Relaxed structures: P63/mmc PdTe(10-11) on Im-3m W(110)

3 cells of PdTe(10-11) on 12 of W(110), with [2-1-1-3] along [3-31]; the film is strained by +3.4% and −3.0% in the plane and −0.1% along its normal. The learned potential PET-MAD placed the film on the substrate, for up to three pairs of terminations. DFT then relaxed up to 6 Å on each side of the interface, with the rest of the substrate held and the rest of the film rigid, and the same atoms of each slab alone.

The interface (24 Pd, 24 Te and 72 W atoms), relaxed in r2SCAN+rVV10:
120
Lattice="-4.5594 5.1584 0 -7.295 -10.3168 0 0 0 38.4" pbc="T T F"
W -6.382 -9.024 7.511
W -10.03 -6.445 7.511
W -7.294 -6.445 7.511
W -4.559 -6.445 7.511
W -8.206 -3.866 7.511
W -5.47 -3.866 7.511
W -2.735 -3.866 7.511
W -6.382 -1.287 7.511
W -3.647 -1.287 7.511
W -0.911 -1.287 7.511
W -4.559 1.292 7.511
W -1.823 1.292 7.511
W -7.294 -10.315 9.662
W -8.206 -7.736 9.662
W -5.47 -7.736 9.662
W -9.118 -5.157 9.662
W -6.382 -5.157 9.662
W -3.646 -5.157 9.662
W -7.294 -2.578 9.662
W -4.558 -2.578 9.662
W -1.822 -2.578 9.662
W -5.47 0.001 9.662
W -2.734 0.001 9.662
W -3.646 2.581 9.662
W -6.383 -9.027 11.89
W -10.031 -6.448 11.89
W -7.295 -6.448 11.89
W -4.559 -6.448 11.89
W -8.207 -3.869 11.89
W -5.471 -3.869 11.89
W -2.736 -3.869 11.89
W -6.383 -1.29 11.89
W -3.647 -1.29 11.89
W -0.912 -1.29 11.89
W -4.559 1.29 11.89
W -1.824 1.29 11.89
W -7.294 -10.316 14.128
W -8.206 -7.735 14.125
W -5.471 -7.734 14.123
W -9.115 -5.156 14.124
W -6.377 -5.157 14.129
W -7.295 -2.574 14.124
W -4.561 -2.57 14.128
W -1.828 -2.572 14.131
W -8.202 0.004 14.128
W -5.464 0.003 14.135
W -2.735 0.003 14.131
W -3.651 2.584 14.129
W -6.388 -9.033 16.349
W -8.196 -3.867 16.347
W -2.737 -3.855 16.347
W -1.83 1.289 16.348
W -10.029 -6.458 16.354
W -7.293 -6.446 16.379
W -5.473 -3.86 16.35
W -9.122 -1.302 16.36
W -6.373 -1.265 16.374
W -3.645 -1.284 16.403
W -0.913 -1.284 16.369
W -4.568 1.302 16.368
W -11.809 -5.151 18.522
W -9.116 -5.132 18.527
W -3.665 -5.117 18.5
W -7.279 -2.55 18.55
W -8.209 -7.759 18.569
W -6.342 -5.12 18.567
W -10.024 -2.633 18.552
W -4.569 -2.603 18.553
W -1.815 -2.536 18.629
W -5.473 0.037 18.594
W -2.706 0.082 18.598
W -3.682 2.58 18.579
Pd -4.587 -6.467 20.655
Pd -10.167 -6.24 20.718
Pd -7.868 -3.993 20.674
Pd -3.778 -1.244 20.715
Pd -3.017 -3.897 20.773
Te -7.295 -6.65 20.854
Te -6.455 -1.099 20.935
Pd -7.809 -9.507 20.962
Te -3.107 1.391 21.213
Te -5.748 3.285 21.271
Te -5.375 -3.955 21.997
Te -9.949 -4.108 22.24
Pd -5.349 1.052 22.923
Pd -8.771 -7.548 23.082
Pd -4.597 -5.971 23.436
Te -4.285 -1.091 24.332
Te -7.807 -9.705 24.47
Te -8.158 -2.892 24.64
Pd -1.648 -1.91 24.619
Pd -9.636 -5.353 24.669
Pd -5.488 -3.583 24.698
Te -6.952 -6.162 24.82
Te -7.408 0.803 24.813
Te -3.612 2.524 24.851
Pd -5.924 -8.303 26.184
Pd -6.532 -1.425 26.184
Pd -2.58 0.294 26.184
Te -9.546 -5.333 27.506
Te -5.594 -3.614 27.506
Te -1.643 -1.894 27.506
Pd -6.856 -6.129 27.738
Pd -7.464 0.749 27.738
Pd -3.513 2.468 27.738
Te -8.13 -8.63 27.814
Te -8.738 -1.752 27.814
Te -4.786 -0.033 27.814
Pd -7.815 -3.913 29.237
Pd -3.863 -2.194 29.237
Pd -4.471 4.684 29.237
Pd -8.185 -8.483 30.517
Te -6.855 -6.148 30.521
Pd -8.793 -1.606 30.517
Pd -4.842 0.114 30.517
Te -7.463 0.73 30.521
Te -3.511 2.45 30.521
Te -10.1 -4.026 30.951
Te -6.149 -2.307 30.951
Te -2.197 -0.587 30.951

The strained slab of P63/mmc PdTe(10-11) alone (24 Pd and 24 Te atoms), relaxed in r2SCAN+rVV10:
48
Lattice="-4.5594 5.1584 0 -7.295 -10.3168 0 0 0 24" pbc="T T F"
Te -6.216 -7.664 6.868
Te -6.819 -0.8 6.907
Te -2.889 0.906 6.855
Pd -7.677 -9.727 7.838
Pd -8.275 -2.87 7.849
Pd -3.751 3.069 7.818
Pd -4.319 -1.162 7.868
Pd -7.102 -5.607 8.052
Pd -3.102 -3.891 8.119
Te -9.639 -5.141 8.242
Te -5.664 -3.462 8.228
Te -1.702 -1.717 8.236
Pd -8.689 -7.519 9.429
Pd -5.12 1.157 9.422
Pd -4.66 -5.803 9.476
Te -7.709 -9.627 10.776
Te -8.299 -2.772 10.794
Te -4.349 -1.028 10.778
Pd -9.566 -5.299 10.941
Pd -5.604 -3.585 10.947
Pd -1.653 -1.861 10.935
Te -6.893 -6.091 11.083
Te -7.482 0.809 11.079
Te -3.536 2.536 11.136
Pd -5.929 -8.279 12.455
Pd -6.537 -1.401 12.455
Pd -2.586 0.319 12.455
Te -9.551 -5.309 13.778
Te -5.599 -3.589 13.778
Te -1.648 -1.87 13.778
Pd -6.862 -6.105 14.01
Pd -7.47 0.773 14.01
Pd -3.518 2.493 14.01
Te -8.135 -8.606 14.086
Te -8.743 -1.728 14.086
Te -4.791 -0.009 14.086
Pd -7.82 -3.889 15.509
Pd -3.869 -2.17 15.509
Pd -4.476 4.708 15.509
Pd -8.191 -8.459 16.789
Te -6.86 -6.123 16.793
Pd -8.799 -1.581 16.789
Pd -4.847 0.138 16.789
Te -7.468 0.755 16.793
Te -3.517 2.474 16.793
Te -10.106 -4.002 17.222
Te -6.154 -2.282 17.222
Te -2.203 -0.563 17.222

The interface (24 Pd, 24 Te and 72 W atoms), relaxed in r2SCAN+rVV10:
120
Lattice="-4.5594 5.1584 0 -7.295 -10.3168 0 0 0 38.4" pbc="T T F"
W -6.382 -9.024 7.324
W -10.03 -6.445 7.324
W -7.294 -6.445 7.324
W -4.559 -6.445 7.324
W -8.206 -3.866 7.324
W -5.47 -3.866 7.324
W -2.735 -3.866 7.324
W -6.382 -1.287 7.324
W -3.647 -1.287 7.324
W -0.911 -1.287 7.324
W -4.559 1.292 7.324
W -1.823 1.292 7.324
W -7.294 -10.315 9.475
W -8.206 -7.736 9.475
W -5.47 -7.736 9.475
W -9.118 -5.157 9.475
W -6.382 -5.157 9.475
W -3.646 -5.157 9.475
W -7.294 -2.578 9.475
W -4.558 -2.578 9.475
W -1.822 -2.578 9.475
W -5.47 0.001 9.475
W -2.734 0.001 9.475
W -3.646 2.581 9.475
W -6.383 -9.027 11.703
W -10.031 -6.448 11.703
W -7.295 -6.448 11.703
W -4.559 -6.448 11.703
W -8.207 -3.869 11.703
W -5.471 -3.869 11.703
W -2.736 -3.869 11.703
W -6.383 -1.29 11.703
W -3.647 -1.29 11.703
W -0.912 -1.29 11.703
W -4.559 1.29 11.703
W -1.824 1.29 11.703
W -7.293 -10.314 13.936
W -8.206 -7.737 13.937
W -5.471 -7.731 13.941
W -9.112 -5.164 13.94
W -6.379 -5.158 13.947
W -3.655 -5.156 13.947
W -7.298 -2.579 13.945
W -4.567 -2.577 13.942
W -1.829 -2.579 13.937
W -5.481 0.004 13.941
W -2.734 -0.002 13.936
W -3.651 2.58 13.938
W -3.661 -1.282 16.149
W -10.039 -6.467 16.171
W -7.282 -6.466 16.193
W -10.929 -3.865 16.153
W -8.225 -3.876 16.162
W -5.481 -3.867 16.19
W -2.749 -3.849 16.196
W -9.107 -1.291 16.194
W -6.391 -1.273 16.165
W -4.552 1.306 16.167
W -1.824 1.297 16.165
W -5.474 3.862 16.172
W -9.133 -5.213 18.328
W -2.72 -0.004 18.345
W -0.016 0.005 18.317
W -5.449 0.05 18.335
W -8.174 -7.762 18.377
W -6.382 -5.164 18.361
W -3.679 -5.152 18.429
W -7.311 -2.601 18.363
W -1.851 -2.56 18.36
W -4.583 -2.514 18.377
W -10.02 -2.591 18.468
W -3.636 2.572 18.454
Te -6.402 -1.246 20.533
Te -7.89 -4.24 20.563
Pd -9.266 -7.072 20.808
Pd -5.118 -5.705 20.821
Te -3.68 -3.375 20.769
Pd -5.565 1.55 20.814
Te -4.513 4.122 20.777
Te -6.672 -7.83 20.928
Te -3.052 0.744 20.949
Pd -10.029 -4.852 22.436
Pd -2.135 -1.448 22.415
Pd -5.94 -3.272 22.535
Te -5.03 -5.565 23.604
Te -9.05 -7.05 23.73
Te -5.703 1.408 23.681
Pd -6.934 -1.059 24
Pd -6.367 -7.955 24.071
Pd -2.985 0.675 24.062
Te -8.215 -3.474 24.18
Te -4.279 -1.774 24.164
Te -0.364 -0.01 24.25
Pd -7.262 -5.677 25.506
Pd -3.311 -3.958 25.506
Pd -3.919 2.92 25.506
Te -6.311 -7.902 26.77
Te -6.919 -1.025 26.77
Te -2.967 0.695 26.77
Pd -8.201 -3.484 27.021
Pd -4.25 -1.765 27.021
Pd -0.298 -0.045 27.021
Te -9.463 -6.013 27.16
Te -5.511 -4.294 27.16
Te -6.119 2.584 27.16
Pd -8.54 -8.178 28.55
Pd -4.588 -6.459 28.55
Pd -5.196 0.419 28.55
Te -8.181 -3.533 29.872
Te -4.229 -1.813 29.872
Te -0.278 -0.094 29.872
Pd -9.458 -5.988 29.974
Pd -5.506 -4.269 29.974
Pd -6.114 2.609 29.974
Te -6.843 -6.617 30.364
Te -7.451 0.261 30.364
Te -3.5 1.981 30.364
Pd -10.452 -3.719 31.134
Pd -6.5 -2 31.134
Pd -2.549 -0.28 31.134

The strained slab of P63/mmc PdTe(10-11) alone (24 Pd and 24 Te atoms), relaxed in r2SCAN+rVV10:
48
Lattice="-4.5594 5.1584 0 -7.295 -10.3168 0 0 0 24" pbc="T T F"
Te -7.687 -4.792 6.818
Te -3.736 -3.073 6.818
Te -4.344 3.805 6.818
Te -6.376 -7.835 7.176
Pd -8.991 -7.222 7.25
Pd -5.04 -5.502 7.25
Te -6.984 -0.957 7.176
Te -3.032 0.763 7.176
Pd -5.648 1.376 7.25
Pd -9.975 -4.891 8.515
Pd -6.023 -3.172 8.515
Pd -2.072 -1.452 8.515
Te -9.055 -7.032 9.933
Te -5.104 -5.312 9.933
Te -5.712 1.566 9.933
Pd -6.381 -7.807 9.968
Pd -6.989 -0.929 9.968
Pd -3.037 0.79 9.968
Te -8.265 -3.431 10.266
Te -4.313 -1.712 10.266
Te -0.362 0.008 10.266
Pd -7.3 -5.657 11.584
Pd -3.349 -3.938 11.584
Pd -3.956 2.94 11.584
Te -6.349 -7.883 12.848
Te -6.957 -1.005 12.848
Te -3.005 0.715 12.848
Pd -8.239 -3.464 13.099
Pd -4.288 -1.745 13.099
Pd -0.336 -0.025 13.099
Te -9.501 -5.994 13.238
Te -5.549 -4.274 13.238
Te -6.157 2.604 13.238
Pd -8.578 -8.159 14.628
Pd -4.626 -6.439 14.628
Pd -5.234 0.439 14.628
Te -8.219 -3.513 15.95
Te -4.267 -1.794 15.95
Te -0.316 -0.074 15.95
Pd -9.495 -5.968 16.052
Pd -5.544 -4.249 16.052
Pd -6.152 2.629 16.052
Te -6.881 -6.597 16.441
Te -7.489 0.281 16.441
Te -3.538 2 16.441
Pd -10.49 -3.7 17.212
Pd -6.538 -1.98 17.212
Pd -2.587 -0.261 17.212
